Relaxed surfaces of BaCu2O2 (I41/amd)

Miller indices refer to the conventional cell with roughly a = 5.7 Å, c = 10.1 Å. A slab's termination, or an adsorbate's site, needn't be the most stable one. Unless it was free, the lattice is the bulk crystal's, which may come from another functional.

A (100) slab (12 Ba, 24 Cu and 24 O atoms), relaxed in RPBE with the first 24 atoms held:
60
Lattice="10.1333 0 0 0 11.8284 0 0 0 24.6713" pbc="T T F"
Cu 2.533 1.479 10.857
Cu 7.6 4.436 10.857
Cu 2.533 7.393 10.857
Cu 7.6 10.35 10.857
Cu 0 0 12.336
O 3.672 1.479 12.336
Ba 6.333 1.479 12.336
O 8.994 1.479 12.336
Cu 0 2.957 12.336
O 1.139 4.436 12.336
Ba 3.8 4.436 12.336
O 6.461 4.436 12.336
Cu 0 5.914 12.336
O 3.672 7.393 12.336
Ba 6.333 7.393 12.336
O 8.994 7.393 12.336
Cu 0 8.871 12.336
O 1.139 10.35 12.336
Ba 3.8 10.35 12.336
O 6.461 10.35 12.336
Cu 2.533 1.479 13.814
Cu 7.6 4.436 13.814
Cu 2.533 7.393 13.814
Cu 7.6 10.35 13.814
Cu 3.142 1.532 8.521
Cu 6.987 10.322 8.524
Cu 5.063 0.002 9.191
O 1.419 1.49 9.284
Cu 5.073 2.911 9.267
Cu 5.066 8.924 9.303
O 8.713 10.322 9.285
O 6.219 1.455 9.363
Ba 8.86 1.727 9.42
Ba 1.41 4.667 9.412
Cu 5.07 5.915 9.415
Ba 8.723 7.156 9.388
Ba 1.271 10.112 9.408
O 3.913 10.376 9.415
O 3.999 4.404 9.507
O 8.903 4.426 9.505
O 1.225 7.412 9.513
O 6.138 7.427 9.547
O 6.138 1.444 15.125
O 1.225 1.459 15.158
O 8.903 4.446 15.166
O 3.999 4.467 15.165
Ba 8.723 1.715 15.283
Cu 5.07 2.956 15.256
Ba 1.41 4.204 15.259
Ba 8.86 7.144 15.252
O 6.219 7.416 15.309
O 3.913 10.324 15.257
Ba 1.271 10.588 15.264
Cu 5.073 5.96 15.405
O 1.419 7.382 15.387
O 8.713 10.377 15.387
Cu 5.066 11.776 15.368
Cu 5.063 8.869 15.48
Cu 6.987 10.378 16.147
Cu 3.142 7.339 16.15

A (100) slab with H added as an adsorbate (12 Ba, 24 Cu, 1 H and 24 O atoms, net moment 1 μB), relaxed in RPBE with the first 38 atoms held:
61
Lattice="10.1333 0 0 0 11.8284 0 0 0 24.6713" pbc="T T F"
Cu 3.142 1.532 7.271
Cu 6.987 10.322 7.274
Cu 5.063 0.002 7.941
O 1.419 1.49 8.034
Cu 5.073 2.911 8.017
O 8.713 10.322 8.035
O 6.219 1.455 8.113
Ba 8.723 7.156 8.138
Cu 5.066 8.924 8.053
Ba 8.86 1.727 8.17
Ba 1.41 4.667 8.162
Cu 5.07 5.915 8.165
Ba 1.271 10.112 8.158
O 3.913 10.376 8.165
O 3.999 4.404 8.257
O 8.903 4.426 8.255
O 1.225 7.412 8.263
O 6.138 7.427 8.297
Cu 2.533 1.479 9.607
Cu 7.6 4.436 9.607
Cu 2.533 7.393 9.607
Cu 7.6 10.35 9.607
Cu 0 0 11.086
O 3.672 1.479 11.086
Ba 6.333 1.479 11.086
O 8.994 1.479 11.086
Cu 0 2.957 11.086
O 1.139 4.436 11.086
Ba 3.8 4.436 11.086
O 6.461 4.436 11.086
Cu 0 5.914 11.086
O 3.672 7.393 11.086
Ba 6.333 7.393 11.086
O 8.994 7.393 11.086
Cu 0 8.871 11.086
O 1.139 10.35 11.086
Ba 3.8 10.35 11.086
O 6.461 10.35 11.086
Cu 2.251 7.33 12.354
Cu 7.816 10.352 12.408
Cu 2.387 1.508 12.464
Cu 7.616 4.43 12.552
O 6.206 1.499 13.795
O 1.218 1.512 13.921
O 3.996 4.458 13.939
O 4.025 10.294 13.899
O 8.979 10.341 13.94
Ba 8.753 1.368 14.008
Cu 5.121 2.982 13.983
O 6.309 7.346 13.982
Ba 8.916 7.561 13.96
Ba 1.492 4.264 14.07
Cu 5.114 5.941 14.114
O 1.364 7.178 14.069
Ba 1.527 10.698 14.128
Cu 5.269 11.712 14.092
O 8.699 4.422 14.163
Cu 5.195 8.848 14.196
Cu 3.169 7.453 14.6
H 8.012 4.481 14.851
Cu 7.27 10.353 14.937

A (100) slab with H added as an adsorbate (12 Ba, 24 Cu, 1 H and 24 O atoms, net moment 1 μB), relaxed in RPBE with the first 38 atoms held:
61
Lattice="10.1333 0 0 0 11.8284 0 0 0 24.6713" pbc="T T F"
Cu 3.142 1.532 7.271
Cu 6.987 10.322 7.274
Cu 5.063 0.002 7.941
O 1.419 1.49 8.034
Cu 5.073 2.911 8.017
O 8.713 10.322 8.035
O 6.219 1.455 8.113
Ba 8.723 7.156 8.138
Cu 5.066 8.924 8.053
Ba 8.86 1.727 8.17
Ba 1.41 4.667 8.162
Cu 5.07 5.915 8.165
Ba 1.271 10.112 8.158
O 3.913 10.376 8.165
O 3.999 4.404 8.257
O 8.903 4.426 8.255
O 1.225 7.412 8.263
O 6.138 7.427 8.297
Cu 2.533 1.479 9.607
Cu 7.6 4.436 9.607
Cu 2.533 7.393 9.607
Cu 7.6 10.35 9.607
Cu 0 0 11.086
O 3.672 1.479 11.086
Ba 6.333 1.479 11.086
O 8.994 1.479 11.086
Cu 0 2.957 11.086
O 1.139 4.436 11.086
Ba 3.8 4.436 11.086
O 6.461 4.436 11.086
Cu 0 5.914 11.086
O 3.672 7.393 11.086
Ba 6.333 7.393 11.086
O 8.994 7.393 11.086
Cu 0 8.871 11.086
O 1.139 10.35 11.086
Ba 3.8 10.35 11.086
O 6.461 10.35 11.086
Cu 7.906 10.402 12.332
Cu 2.363 1.456 12.45
Cu 7.782 4.42 12.447
Cu 2.338 7.488 12.434
O 4.014 4.42 13.8
O 6.115 1.446 13.878
O 1.156 1.48 13.875
O 8.975 4.445 13.885
O 3.906 10.335 13.949
Ba 8.708 1.627 14.046
Cu 5.068 2.947 14.011
Ba 1.4 4.101 14.023
Ba 8.802 7.109 13.999
O 6.16 7.402 13.963
O 1.264 7.706 14.005
Ba 1.283 10.533 14.031
O 8.796 10.527 14.048
Cu 5.048 8.882 14.13
Cu 5.056 11.77 14.088
Cu 4.86 6.036 14.318
Cu 7.009 10.289 14.594
Cu 2.795 7.2 14.936
H 3.928 6.566 15.778

A (100) slab with H added as an adsorbate (12 Ba, 24 Cu, 1 H and 24 O atoms, net moment 1 μB), relaxed in RPBE with the first 38 atoms held:
61
Lattice="10.1333 0 0 0 11.8284 0 0 0 24.6713" pbc="T T F"
Cu 3.142 1.532 7.271
Cu 6.987 10.322 7.274
Cu 5.063 0.002 7.941
O 1.419 1.49 8.034
Cu 5.073 2.911 8.017
O 8.713 10.322 8.035
O 6.219 1.455 8.113
Ba 8.723 7.156 8.138
Cu 5.066 8.924 8.053
Ba 8.86 1.727 8.17
Ba 1.41 4.667 8.162
Cu 5.07 5.915 8.165
Ba 1.271 10.112 8.158
O 3.913 10.376 8.165
O 3.999 4.404 8.257
O 8.903 4.426 8.255
O 1.225 7.412 8.263
O 6.138 7.427 8.297
Cu 2.533 1.479 9.607
Cu 7.6 4.436 9.607
Cu 2.533 7.393 9.607
Cu 7.6 10.35 9.607
Cu 0 0 11.086
O 3.672 1.479 11.086
Ba 6.333 1.479 11.086
O 8.994 1.479 11.086
Cu 0 2.957 11.086
O 1.139 4.436 11.086
Ba 3.8 4.436 11.086
O 6.461 4.436 11.086
Cu 0 5.914 11.086
O 3.672 7.393 11.086
Ba 6.333 7.393 11.086
O 8.994 7.393 11.086
Cu 0 8.871 11.086
O 1.139 10.35 11.086
Ba 3.8 10.35 11.086
O 6.461 10.35 11.086
Cu 7.914 10.391 12.326
Cu 2.33 7.449 12.429
Cu 2.377 1.506 12.467
Cu 7.777 4.415 12.458
O 6.14 1.394 13.796
O 1.156 1.567 13.864
Ba 1.291 4.213 13.946
O 8.959 4.428 13.904
O 6.202 7.458 13.91
O 3.862 10.337 13.935
Ba 8.789 7.162 14.018
O 1.217 7.658 13.962
Ba 1.286 10.478 14.032
Ba 8.735 1.575 14.055
O 8.795 10.49 14.051
Cu 5.05 11.74 14.055
Cu 4.994 8.872 14.167
Cu 5.153 2.816 14.364
Cu 4.998 6.15 14.511
Cu 6.992 10.256 14.577
O 4.181 4.351 14.88
Cu 2.846 7.315 14.921
H 4.097 4.376 15.852

A (100) slab (12 Ba, 24 Cu and 24 O atoms), relaxed in RPBE with the first 38 atoms held:
60
Lattice="10.1333 0 0 0 11.8284 0 0 0 24.6713" pbc="T T F"
Cu 3.142 1.532 7.271
Cu 6.987 10.322 7.274
Cu 5.063 0.002 7.941
O 1.419 1.49 8.034
Cu 5.073 2.911 8.017
O 8.713 10.322 8.035
O 6.219 1.455 8.113
Ba 8.723 7.156 8.138
Cu 5.066 8.924 8.053
Ba 8.86 1.727 8.17
Ba 1.41 4.667 8.162
Cu 5.07 5.915 8.165
Ba 1.271 10.112 8.158
O 3.913 10.376 8.165
O 3.999 4.404 8.257
O 8.903 4.426 8.255
O 1.225 7.412 8.263
O 6.138 7.427 8.297
Cu 2.533 1.479 9.607
Cu 7.6 4.436 9.607
Cu 2.533 7.393 9.607
Cu 7.6 10.35 9.607
Cu 0 0 11.086
O 3.672 1.479 11.086
Ba 6.333 1.479 11.086
O 8.994 1.479 11.086
Cu 0 2.957 11.086
O 1.139 4.436 11.086
Ba 3.8 4.436 11.086
O 6.461 4.436 11.086
Cu 0 5.914 11.086
O 3.672 7.393 11.086
Ba 6.333 7.393 11.086
O 8.994 7.393 11.086
Cu 0 8.871 11.086
O 1.139 10.35 11.086
Ba 3.8 10.35 11.086
O 6.461 10.35 11.086
Cu 7.898 10.348 12.344
Cu 2.246 7.43 12.354
Cu 2.369 1.46 12.46
Cu 7.766 4.441 12.462
O 1.157 1.464 13.878
O 6.129 1.454 13.868
O 8.978 4.445 13.883
O 4.004 4.479 13.919
Ba 8.717 1.703 14.032
Cu 5.073 2.969 14.024
Ba 1.416 4.173 14.009
Ba 8.85 7.166 13.995
O 1.31 7.511 14.048
O 3.933 10.331 13.995
O 8.825 10.349 14.042
Ba 1.292 10.543 14.019
O 6.211 7.417 14.054
Cu 5.075 11.78 14.108
Cu 5.063 5.973 14.156
Cu 5.068 8.873 14.209
Cu 3.089 7.342 14.643
Cu 7.037 10.374 14.632

A (100) slab with H added as an adsorbate (12 Ba, 24 Cu, 1 H and 24 O atoms, net moment 1 μB), relaxed in r2SCAN with the first 38 atoms held:
61
Lattice="10.0334 0 0 0 11.4586 0 0 0 24.394" pbc="T T F"
Cu 6.856 4.251 7.286
Cu 3.173 7.238 7.283
Cu 5.011 5.731 7.899
Cu 4.977 2.919 8
O 8.593 4.291 7.968
O 1.44 7.155 7.965
Cu 5.062 8.545 7.973
Cu 5.018 -0.001 8.11
Ba 8.643 1.245 8.077
Ba 1.253 4.134 8.097
O 3.851 4.339 8.099
O 6.181 7.119 8.061
Ba 8.779 7.34 8.114
Ba 1.385 10.209 8.106
O 1.207 1.459 8.229
O 6.062 1.483 8.215
O 3.972 9.975 8.183
O 8.815 10.014 8.214
Cu 2.508 1.432 9.515
Cu 7.525 4.297 9.515
Cu 2.508 7.162 9.515
Cu 7.525 10.026 9.515
Cu 0 0 10.947
O 3.64 1.432 10.947
Ba 6.271 1.432 10.947
O 8.902 1.432 10.947
Cu 0 2.865 10.947
O 1.132 4.297 10.947
Ba 3.763 4.297 10.947
O 6.393 4.297 10.947
Cu 0 5.729 10.947
O 3.64 7.162 10.947
Ba 6.271 7.162 10.947
O 8.902 7.162 10.947
Cu 0 8.594 10.947
O 1.132 10.026 10.947
Ba 3.763 10.026 10.947
O 6.393 10.026 10.947
Cu 7.825 4.399 12.138
Cu 2.336 1.316 12.254
Cu 2.336 7.093 12.256
Cu 7.689 9.937 12.259
O 3.746 4.474 13.639
O 1.115 7.046 13.619
O 6.032 7.243 13.63
O 8.906 9.881 13.632
Ba 8.829 0.936 13.745
O 4.03 10.259 13.658
O 1.307 1.074 13.789
Ba 1.185 4.466 13.788
Cu 4.912 5.834 13.769
Cu 5.062 8.77 13.754
Ba 1.483 9.689 13.814
Cu 5.011 0.306 13.939
O 8.58 4.46 13.866
Ba 8.568 7.249 13.914
O 6.157 1.785 13.984
Cu 4.672 2.986 14.201
Cu 7.118 3.383 14.161
Cu 2.823 1.569 14.685
H 3.84 2.239 15.586

A (100) slab with H added as an adsorbate (12 Ba, 24 Cu, 1 H and 24 O atoms, net moment 1 μB), relaxed in r2SCAN with the first 38 atoms held:
61
Lattice="10.0334 0 0 0 11.4586 0 0 0 24.394" pbc="T T F"
Cu 6.856 4.251 7.286
Cu 3.173 7.238 7.283
Cu 5.011 5.731 7.899
Cu 4.977 2.919 8
O 8.593 4.291 7.968
O 1.44 7.155 7.965
Cu 5.062 8.545 7.973
Cu 5.018 -0.001 8.11
Ba 8.643 1.245 8.077
Ba 1.253 4.134 8.097
O 3.851 4.339 8.099
O 6.181 7.119 8.061
Ba 8.779 7.34 8.114
Ba 1.385 10.209 8.106
O 1.207 1.459 8.229
O 6.062 1.483 8.215
O 3.972 9.975 8.183
O 8.815 10.014 8.214
Cu 2.508 1.432 9.515
Cu 7.525 4.297 9.515
Cu 2.508 7.162 9.515
Cu 7.525 10.026 9.515
Cu 0 0 10.947
O 3.64 1.432 10.947
Ba 6.271 1.432 10.947
O 8.902 1.432 10.947
Cu 0 2.865 10.947
O 1.132 4.297 10.947
Ba 3.763 4.297 10.947
O 6.393 4.297 10.947
Cu 0 5.729 10.947
O 3.64 7.162 10.947
Ba 6.271 7.162 10.947
O 8.902 7.162 10.947
Cu 0 8.594 10.947
O 1.132 10.026 10.947
Ba 3.763 10.026 10.947
O 6.393 10.026 10.947
Cu 2.168 1.428 12.114
Cu 7.755 4.299 12.196
Cu 2.365 7.183 12.28
Cu 7.539 10.026 12.372
O 6.129 7.183 13.606
O 3.996 4.21 13.676
O 8.875 4.297 13.691
O 1.179 7.205 13.662
O 3.924 10.054 13.722
O 1.358 1.407 13.83
O 6.262 1.351 13.761
Ba 8.814 1.57 13.762
Ba 8.662 7.053 13.822
Cu 5.044 8.621 13.759
Ba 1.432 9.883 13.81
Cu 5.058 0.01 13.873
Ba 1.487 4.513 13.873
Cu 5.199 5.608 13.853
O 8.597 10.037 13.947
Cu 5.173 2.824 13.951
Cu 3.188 1.498 14.237
Cu 7.165 4.277 14.616
H 7.906 10.082 14.623

A (100) slab with H added as an adsorbate (12 Ba, 24 Cu, 1 H and 24 O atoms, net moment 1 μB), relaxed in r2SCAN with the first 38 atoms held:
61
Lattice="10.0334 0 0 0 11.4586 0 0 0 24.394" pbc="T T F"
Cu 6.856 4.251 7.286
Cu 3.173 7.238 7.283
Cu 5.011 5.731 7.899
Cu 4.977 2.919 8
O 8.593 4.291 7.968
O 1.44 7.155 7.965
Cu 5.062 8.545 7.973
Cu 5.018 -0.001 8.11
Ba 8.643 1.245 8.077
Ba 1.253 4.134 8.097
O 3.851 4.339 8.099
O 6.181 7.119 8.061
Ba 8.779 7.34 8.114
Ba 1.385 10.209 8.106
O 1.207 1.459 8.229
O 6.062 1.483 8.215
O 3.972 9.975 8.183
O 8.815 10.014 8.214
Cu 2.508 1.432 9.515
Cu 7.525 4.297 9.515
Cu 2.508 7.162 9.515
Cu 7.525 10.026 9.515
Cu 0 0 10.947
O 3.64 1.432 10.947
Ba 6.271 1.432 10.947
O 8.902 1.432 10.947
Cu 0 2.865 10.947
O 1.132 4.297 10.947
Ba 3.763 4.297 10.947
O 6.393 4.297 10.947
Cu 0 5.729 10.947
O 3.64 7.162 10.947
Ba 6.271 7.162 10.947
O 8.902 7.162 10.947
Cu 0 8.594 10.947
O 1.132 10.026 10.947
Ba 3.763 10.026 10.947
O 6.393 10.026 10.947
Cu 7.899 4.302 12.084
Cu 2.302 1.455 12.228
Cu 2.364 7.179 12.289
Cu 7.658 10.01 12.299
O 6.088 7.033 13.605
O 1.136 7.211 13.624
O 1.218 1.539 13.731
O 6.127 1.532 13.665
O 3.77 4.285 13.737
Ba 1.26 9.906 13.702
O 8.834 10.006 13.689
Ba 8.681 1.291 13.816
O 8.687 4.306 13.814
Ba 1.249 4.428 13.816
Cu 4.966 5.627 13.829
Cu 4.898 2.867 13.927
Ba 8.644 7.266 13.851
Cu 5.082 8.451 14.003
Cu 4.955 0.208 14.115
Cu 6.866 4.194 14.209
O 4.088 9.959 14.393
Cu 2.869 1.378 14.634
H 3.95 10.012 15.35

A (100) slab with H added as an adsorbate (12 Ba, 24 Cu, 1 H and 24 O atoms, net moment 1 μB), relaxed in HSE06+D4 with the first 38 atoms held:
61
Lattice="10.0334 0 0 0 11.4586 0 0 0 24.394" pbc="T T F"
Cu 6.856 4.251 7.286
Cu 3.173 7.238 7.283
Cu 5.011 5.731 7.899
Cu 4.977 2.919 8
O 8.593 4.291 7.968
O 1.44 7.155 7.965
Cu 5.062 8.545 7.973
Cu 5.018 -0.001 8.11
Ba 8.643 1.245 8.077
Ba 1.253 4.134 8.097
O 3.851 4.339 8.099
O 6.181 7.119 8.061
Ba 8.779 7.34 8.114
Ba 1.385 10.209 8.106
O 1.207 1.459 8.229
O 6.062 1.483 8.215
O 3.972 9.975 8.183
O 8.815 10.014 8.214
Cu 2.508 1.432 9.515
Cu 7.525 4.297 9.515
Cu 2.508 7.162 9.515
Cu 7.525 10.026 9.515
Cu 0 0 10.947
O 3.64 1.432 10.947
Ba 6.271 1.432 10.947
O 8.902 1.432 10.947
Cu 0 2.865 10.947
O 1.132 4.297 10.947
Ba 3.763 4.297 10.947
O 6.393 4.297 10.947
Cu 0 5.729 10.947
O 3.64 7.162 10.947
Ba 6.271 7.162 10.947
O 8.902 7.162 10.947
Cu 0 8.594 10.947
O 1.132 10.026 10.947
Ba 3.763 10.026 10.947
O 6.393 10.026 10.947
Cu 2.229 1.41 12.163
Cu 7.688 4.297 12.256
Cu 2.387 7.183 12.297
Cu 7.543 10.03 12.371
O 3.97 4.2 13.647
O 6.138 7.177 13.563
O 6.266 1.365 13.706
Ba 8.826 1.585 13.732
O 8.862 4.295 13.703
O 1.174 7.202 13.667
Cu 5.034 8.612 13.746
O 3.918 10.067 13.693
Cu 5.075 0.007 13.841
O 1.356 1.359 13.834
Ba 1.47 4.551 13.838
Cu 5.157 5.626 13.819
Ba 8.662 7.052 13.784
Ba 1.439 9.863 13.791
Cu 5.173 2.833 13.9
O 8.626 10.033 13.928
Cu 3.171 1.517 14.338
H 7.966 10.081 14.627
Cu 7.22 4.3 14.787

A (100) slab with H added as an adsorbate (12 Ba, 24 Cu, 1 H and 24 O atoms, net moment 1 μB), relaxed in HSE06+D4 with the first 38 atoms held:
61
Lattice="10.0334 0 0 0 11.4586 0 0 0 24.394" pbc="T T F"
Cu 6.856 4.251 7.286
Cu 3.173 7.238 7.283
Cu 5.011 5.731 7.899
Cu 4.977 2.919 8
O 8.593 4.291 7.968
O 1.44 7.155 7.965
Cu 5.062 8.545 7.973
Cu 5.018 -0.001 8.11
Ba 8.643 1.245 8.077
Ba 1.253 4.134 8.097
O 3.851 4.339 8.099
O 6.181 7.119 8.061
Ba 8.779 7.34 8.114
Ba 1.385 10.209 8.106
O 1.207 1.459 8.229
O 6.062 1.483 8.215
O 3.972 9.975 8.183
O 8.815 10.014 8.214
Cu 2.508 1.432 9.515
Cu 7.525 4.297 9.515
Cu 2.508 7.162 9.515
Cu 7.525 10.026 9.515
Cu 0 0 10.947
O 3.64 1.432 10.947
Ba 6.271 1.432 10.947
O 8.902 1.432 10.947
Cu 0 2.865 10.947
O 1.132 4.297 10.947
Ba 3.763 4.297 10.947
O 6.393 4.297 10.947
Cu 0 5.729 10.947
O 3.64 7.162 10.947
Ba 6.271 7.162 10.947
O 8.902 7.162 10.947
Cu 0 8.594 10.947
O 1.132 10.026 10.947
Ba 3.763 10.026 10.947
O 6.393 10.026 10.947
Cu 7.812 4.303 12.159
Cu 2.332 1.511 12.258
Cu 2.374 7.147 12.29
Cu 7.657 10.039 12.297
O 6.09 7.098 13.64
O 1.136 7.17 13.637
O 3.971 10.043 13.616
Ba 8.746 1.274 13.74
O 6.105 1.449 13.715
O 3.835 4.286 13.688
Ba 1.361 9.775 13.741
O 8.878 10.062 13.658
O 1.287 1.665 13.803
Cu 4.987 2.894 13.848
O 8.706 4.328 13.819
Ba 1.257 4.473 13.786
Cu 4.964 5.692 13.822
Ba 8.634 7.341 13.791
Cu 5.031 8.575 13.759
Cu 4.888 0.099 14.061
Cu 6.912 4.322 14.368
Cu 2.837 1.261 14.697
H 4.058 0.702 15.458

A (100) slab (12 Ba, 24 Cu and 24 O atoms), relaxed in r2SCAN+rVV10 with the first 22 atoms held:
60
Lattice="5.6831 0 0 0 10.0229 0 0 0 32.8492" pbc="T T F"
Cu 4.262 2.506 13.583
Cu 1.421 7.517 13.583
Ba 1.421 1.253 15.004
O 4.262 1.365 15.004
O 1.421 3.871 15.004
Cu 0 5.011 15.004
Cu 2.842 5.011 15.004
O 4.262 6.152 15.004
O 1.421 8.658 15.004
Ba 4.262 8.77 15.004
Cu 4.262 2.506 16.425
Cu 1.421 7.517 16.425
Cu 0 0 17.845
Cu 2.842 0 17.845
O 1.421 1.141 17.845
O 4.262 3.647 17.845
Ba 1.421 3.759 17.845
Ba 4.262 6.264 17.845
O 1.421 6.376 17.845
O 4.262 8.882 17.845
Cu 4.262 2.506 19.266
Cu 1.421 7.517 19.266
Cu 4.262 3.223 8.917
Ba 1.421 1.405 9.25
O 4.262 1.384 9.24
Cu 2.852 5.12 9.258
Cu 5.672 5.12 9.258
Ba 4.262 8.762 9.302
O 1.421 4.032 9.415
O 4.262 6.235 9.374
O 1.421 8.962 9.428
Cu 1.421 7.752 10.763
Cu 4.262 2.114 11.01
Cu 2.851 0.063 12.088
Cu 5.673 0.063 12.088
O 1.421 1.21 12.091
O 1.421 6.47 12.092
O 4.262 8.912 12.119
O 4.262 3.606 12.154
Ba 1.421 3.822 12.158
Ba 4.262 6.273 12.154
Ba 1.421 1.261 20.695
O 1.421 3.9 20.73
O 1.421 8.617 20.695
Ba 4.262 8.834 20.691
O 4.262 1.459 20.758
Cu 0.01 5.074 20.761
Cu 2.832 5.074 20.761
O 4.262 6.222 20.758
Cu 1.421 7.125 21.839
Cu 4.262 2.74 22.086
O 4.262 3.95 23.422
O 4.262 9.043 23.434
O 1.421 1.223 23.475
Ba 1.421 3.75 23.547
Cu 0.011 0.109 23.592
Cu 2.831 0.109 23.592
O 1.421 6.395 23.609
Ba 4.262 6.417 23.599
Cu 1.421 8.234 23.932
